Relaxed structures: P-3m1 Ta2C(0001) on Im-3m Ta(111)

9 cells of Ta2C(0001) on 4 of Ta(111), with [2-1-10] along [10-1]; the film is strained by +0.1% and +0.1% in the plane and +0.1% along its normal. The learned potential PET-MAD placed the film on the substrate, for up to three pairs of terminations. DFT then relaxed up to 6 Å on each side of the interface, with the rest of the substrate held and the rest of the film rigid, and the same atoms of each slab alone.

The strained slab of P-3m1 Ta2C(0001) alone (27 C and 54 Ta atoms), relaxed in r2SCAN+rVV10:
81
Lattice="9.3169 0 0 -4.6585 8.0687 0 0 0 25.6" pbc="T T F"
Ta -0.748 2.231 6.63
Ta 2.357 2.231 6.63
Ta 5.463 2.231 6.63
Ta -2.301 4.921 6.63
Ta 0.804 4.921 6.63
Ta 3.91 4.921 6.63
Ta -3.854 7.61 6.63
Ta -0.748 7.61 6.63
Ta 2.357 7.61 6.63
C 2.365 0.434 7.853
C 5.47 0.434 7.853
C 8.576 0.434 7.853
C 0.812 3.124 7.853
C 3.917 3.124 7.853
C 7.023 3.124 7.853
C -0.741 5.813 7.853
C 2.365 5.813 7.853
C 5.47 5.813 7.853
Ta 0.82 1.326 9.094
Ta 3.925 1.326 9.094
Ta 7.031 1.326 9.094
Ta -0.733 4.016 9.094
Ta 2.373 4.016 9.094
Ta 5.478 4.016 9.094
Ta -2.286 6.705 9.094
Ta 0.82 6.705 9.094
Ta 3.926 6.705 9.094
Ta -0.765 2.24 11.548
Ta 2.341 2.24 11.548
Ta 5.447 2.24 11.548
Ta -2.317 4.93 11.548
Ta 0.788 4.93 11.548
Ta 3.894 4.93 11.548
Ta -3.87 7.62 11.548
Ta -0.764 7.62 11.548
Ta 2.341 7.62 11.548
C 2.341 0.448 12.8
C 5.447 0.448 12.8
C 8.552 0.448 12.8
C 0.788 3.137 12.8
C 3.894 3.137 12.8
C 7 3.137 12.8
C -0.764 5.827 12.8
C 2.341 5.827 12.8
C 5.447 5.827 12.8
Ta 0.788 1.344 14.053
Ta 3.894 1.344 14.053
Ta 7 1.344 14.053
Ta -0.764 4.034 14.053
Ta 2.341 4.034 14.053
Ta 5.447 4.034 14.053
Ta -2.317 6.723 14.053
Ta 0.788 6.723 14.053
Ta 3.894 6.723 14.053
Ta -0.759 2.244 16.467
Ta 2.346 2.244 16.467
Ta 5.452 2.244 16.467
Ta -2.312 4.934 16.467
Ta 0.794 4.934 16.467
Ta 3.899 4.934 16.467
Ta -3.865 7.624 16.467
Ta -0.759 7.624 16.467
Ta 2.346 7.624 16.467
C 2.346 0.452 17.711
C 5.452 0.452 17.711
C 8.557 0.452 17.711
C 0.793 3.141 17.711
C 3.899 3.141 17.711
C 7.004 3.141 17.711
C -0.76 5.831 17.711
C 2.346 5.831 17.711
C 5.452 5.831 17.711
Ta 0.79 1.348 18.976
Ta 3.895 1.348 18.976
Ta 7.001 1.348 18.976
Ta -0.763 4.038 18.976
Ta 2.342 4.038 18.976
Ta 5.448 4.038 18.976
Ta -2.316 6.727 18.976
Ta 0.79 6.727 18.976
Ta 3.895 6.727 18.976
